Relaxed crystal structures

VGe2 (P6222), relaxed in PBEsol:
{"group": "P6_222", "cell": {"a": 4.749, "c": 6.549}, "sites": [["V", "3c", 0.5, 0, 0], ["Ge", "6i", 0.1664, 0.3328, 0]]}
